Relaxed structures: Fm-3m BaSe(100) on Fd-3m Si(100)

5 cells of BaSe(100) on 8 of Si(100), with [031] along [001]; the film is strained by +3.9% and +3.9% in the plane and −1.2% along its normal. The learned potential PET-MAD placed the film on the substrate, for up to three pairs of terminations. DFT then relaxed up to 6 Å on each side of the interface, with the rest of the substrate held and the rest of the film rigid, and the same atoms of each slab alone.

The interface (30 Ba, 16 H, 30 Se and 136 Si atoms), relaxed in r2SCAN+rVV10:
212
Lattice="7.6806 7.6806 0 -7.6806 7.6806 0 0 0 56" pbc="T T F"
H -1.917 5.5 7.072
H 1.923 5.5 7.072
H -5.758 9.34 7.072
H -1.918 9.34 7.072
H 1.923 9.34 7.072
H 5.763 9.34 7.072
H -1.917 13.18 7.072
H 1.923 13.18 7.072
H -1.926 3.691 8.222
H 1.915 3.691 8.222
H -5.766 7.531 8.222
H -1.926 7.531 8.222
H 1.915 7.531 8.222
H 5.755 7.531 8.222
H -1.926 11.371 8.222
H 1.915 11.371 8.222
Si -1.92 2.223 8.446
Si 1.92 2.223 8.446
Si -5.761 6.063 8.446
Si -1.92 6.063 8.446
Si 1.92 6.063 8.446
Si 5.76 6.063 8.446
Si -1.92 9.904 8.446
Si 1.92 9.904 8.446
Si -0.001 1.895 9.737
Si -3.842 5.736 9.737
Si -0.001 5.736 9.737
Si 3.839 5.736 9.737
Si -3.842 9.576 9.737
Si -0.001 9.576 9.737
Si 3.839 9.576 9.737
Si -0.001 13.416 9.737
Si 0 3.818 11.094
Si -3.84 7.658 11.094
Si 0 7.658 11.094
Si 3.84 7.658 11.094
Si -3.84 11.499 11.094
Si 0 11.499 11.094
Si 3.84 11.498 11.094
Si 0 15.339 11.094
Si -1.92 3.842 12.45
Si 1.92 3.842 12.45
Si -5.761 7.683 12.45
Si -1.921 7.683 12.45
Si 1.92 7.683 12.45
Si 5.76 7.683 12.45
Si -1.92 11.523 12.45
Si 1.92 11.523 12.45
Si -1.92 1.92 13.804
Si 1.92 1.92 13.804
Si -5.76 5.76 13.804
Si -1.92 5.76 13.804
Si 1.92 5.76 13.804
Si 5.76 5.76 13.804
Si -1.92 9.601 13.804
Si 1.92 9.601 13.804
Si 0 1.92 15.162
Si -3.84 5.76 15.162
Si 0 5.76 15.162
Si 3.84 5.76 15.162
Si -3.84 9.601 15.162
Si 0 9.601 15.162
Si 3.84 9.601 15.162
Si 0 13.441 15.162
Si 0 0 16.52
Si -3.84 3.84 16.52
Si 0 3.84 16.52
Si 3.84 3.84 16.52
Si -3.84 7.681 16.52
Si 0 7.681 16.52
Si 3.84 7.681 16.52
Si 0 11.521 16.52
Si -1.92 3.84 17.878
Si 1.92 3.84 17.878
Si -5.76 7.681 17.878
Si -1.92 7.681 17.878
Si 1.92 7.681 17.878
Si 5.76 7.681 17.878
Si -1.92 11.521 17.878
Si 1.92 11.521 17.878
Si -1.92 1.92 19.235
Si 1.92 1.92 19.235
Si -5.76 5.76 19.235
Si -1.92 5.76 19.235
Si 1.92 5.76 19.235
Si 5.76 5.76 19.235
Si -1.92 9.601 19.235
Si 1.92 9.601 19.235
Si 0 1.92 20.593
Si -3.84 5.76 20.593
Si 0 5.76 20.593
Si 3.84 5.76 20.593
Si -3.84 9.601 20.593
Si 0 9.601 20.593
Si 3.84 9.601 20.593
Si 0 13.441 20.593
Si 0 0 21.951
Si -3.84 3.84 21.951
Si 0 3.84 21.951
Si 3.84 3.84 21.951
Si -3.84 7.681 21.951
Si 0 7.681 21.951
Si 3.84 7.681 21.951
Si 0 11.521 21.951
Si -1.92 3.84 23.309
Si 1.92 3.84 23.309
Si -5.76 7.681 23.309
Si -1.92 7.681 23.309
Si 1.92 7.681 23.309
Si 5.76 7.681 23.309
Si -1.92 11.521 23.309
Si 1.92 11.521 23.309
Si -1.92 1.92 24.666
Si 1.92 1.92 24.666
Si -5.76 5.76 24.666
Si -1.92 5.76 24.666
Si 1.92 5.76 24.666
Si 5.76 5.76 24.666
Si -1.92 9.601 24.666
Si 1.92 9.601 24.666
Si 3.851 5.699 25.975
Si -3.833 5.766 25.957
Si 3.846 9.578 25.964
Si -3.847 9.656 25.984
Si -0.007 1.95 26.094
Si 0.004 5.759 26.087
Si -0.015 9.592 26.089
Si -0.012 13.425 26.085
Si 3.846 7.625 27.242
Si -3.863 7.713 27.22
Si 3.828 11.508 27.255
Si 3.825 3.85 27.416
Si -7.67 7.687 27.444
Si 0.026 3.871 27.539
Si -0.029 7.666 27.489
Si -0.037 11.501 27.513
Si -2.077 7.642 28.705
Si 5.698 7.628 28.726
Si -5.673 7.659 28.667
Si 2.022 7.715 28.687
Si 2.005 11.495 28.678
Si -2.009 3.988 28.773
Si 1.999 3.829 28.924
Si -2.006 11.467 28.914
Si 4.813 9.657 29.409
Si -5.274 5.719 29.934
Si -2.878 5.822 29.948
Si -2.773 9.458 30.03
Si 2.558 9.585 29.982
Si 5.104 5.773 30.095
Si 2.605 5.912 30.087
Si -5.184 9.505 30.076
Ba 0.495 10.774 32.217
Se 1.903 6.615 32.265
Se -1.631 13.44 32.276
Se -2.283 8.937 32.351
Ba 3.143 3.7 32.63
Ba -1.233 5.407 32.638
Ba -5.9 7.361 32.56
Ba 4.724 8.872 32.661
Se 0.029 2.451 32.827
Se 3.437 11.823 32.91
Se 0.223 10.264 35.732
Ba 1.766 7.134 35.823
Ba -2.754 8.708 35.835
Ba -1.35 13.298 35.839
Ba 0.179 2.518 35.925
Se 3.318 4.037 35.858
Se -1.265 5.719 35.897
Se -5.936 7.185 35.854
Se 4.768 8.591 35.903
Ba 3.256 11.816 35.936
Se 0.224 2.546 39.128
Ba 3.297 4.082 39.128
Ba -1.312 5.618 39.128
Ba -5.92 7.155 39.128
Se 1.76 7.154 39.128
Se -2.848 8.691 39.128
Ba 4.833 8.691 39.128
Ba 0.224 10.227 39.128
Se 3.297 11.763 39.128
Se -1.312 13.299 39.128
Ba 0.224 2.546 42.392
Se 3.297 4.082 42.392
Se -1.312 5.618 42.392
Se -5.92 7.155 42.392
Ba 1.76 7.154 42.392
Ba -2.848 8.691 42.392
Se 4.833 8.691 42.392
Se 0.224 10.227 42.392
Ba 3.297 11.763 42.392
Ba -1.312 13.299 42.392
Se 0.223 2.548 45.67
Ba 3.303 4.086 45.677
Ba -1.305 5.623 45.677
Ba -5.913 7.159 45.677
Se 1.759 7.157 45.67
Se -2.849 8.693 45.67
Ba 4.839 8.695 45.677
Ba 0.231 10.231 45.677
Se 3.296 11.765 45.67
Se -1.313 13.301 45.67
Ba 0.228 2.545 48.853
Se 3.299 4.082 48.882
Se -1.31 5.618 48.882
Se -5.918 7.154 48.882
Ba 1.764 7.154 48.853
Ba -2.844 8.69 48.853
Se 4.835 8.69 48.882
Se 0.226 10.226 48.882
Ba 3.3 11.762 48.853
Ba -1.308 13.298 48.853

The strained slab of Fm-3m BaSe(100) alone (30 Ba and 30 Se atoms), relaxed in r2SCAN+rVV10:
60
Lattice="7.6806 7.6806 0 -7.6806 7.6806 0 0 0 30.24" pbc="T T F"
Se 0.204 2.531 6.993
Ba 3.277 4.065 7.027
Ba -1.331 5.601 7.027
Ba -5.939 7.137 7.027
Se 1.74 7.139 6.993
Se -2.869 8.676 6.993
Ba 4.813 8.673 7.027
Ba 0.205 10.209 7.027
Se 3.276 11.748 6.993
Se -1.333 13.284 6.993
Ba 0.203 2.531 10.205
Se 3.274 4.07 10.215
Se -1.334 5.606 10.215
Se -5.942 7.142 10.215
Ba 1.739 7.139 10.205
Ba -2.869 8.675 10.205
Se 4.81 8.678 10.215
Se 0.202 10.214 10.215
Ba 3.275 11.748 10.205
Ba -1.333 13.284 10.205
Se 0.201 2.53 13.493
Ba 3.273 4.066 13.493
Ba -1.335 5.602 13.493
Ba -5.944 7.139 13.493
Se 1.737 7.138 13.493
Se -2.871 8.675 13.493
Ba 4.809 8.675 13.493
Ba 0.201 10.211 13.493
Se 3.273 11.747 13.493
Se -1.335 13.283 13.493
Ba 0.201 2.53 16.757
Se 3.273 4.066 16.757
Se -1.335 5.602 16.757
Se -5.944 7.139 16.757
Ba 1.737 7.138 16.757
Ba -2.871 8.675 16.757
Se 4.809 8.675 16.757
Se 0.201 10.211 16.757
Ba 3.273 11.747 16.757
Ba -1.335 13.283 16.757
Se 0.2 2.532 20.035
Ba 3.28 4.07 20.042
Ba -1.329 5.607 20.042
Ba -5.937 7.143 20.042
Se 1.736 7.141 20.035
Se -2.872 8.677 20.035
Ba 4.816 8.679 20.042
Ba 0.208 10.215 20.042
Se 3.272 11.749 20.035
Se -1.336 13.285 20.035
Ba 0.205 2.529 23.218
Se 3.275 4.066 23.247
Se -1.333 5.602 23.247
Se -5.942 7.138 23.247
Ba 1.741 7.138 23.218
Ba -2.868 8.674 23.218
Se 4.811 8.674 23.247
Se 0.203 10.21 23.247
Ba 3.277 11.746 23.218
Ba -1.332 13.282 23.218
